Relaxed crystal structures

Zr(SeO3)2 (P21/c), relaxed in r2SCAN:
{"group": "P2_1/c", "cell": {"a": 5.477, "b": 7.869, "c": 9.791, "beta": 123.38}, "sites": [["Zr", "2a", 0, 0, 0], ["Se", "4e", 0.2786, 0.1488, 0.7708], ["O", "4e", 0.1785, 0.1469, 0.2104], ["O", "4e", 0.3533, 0.6687, 0.6265], ["O", "4e", 0.2316, 0.1422, 0.9288]]}
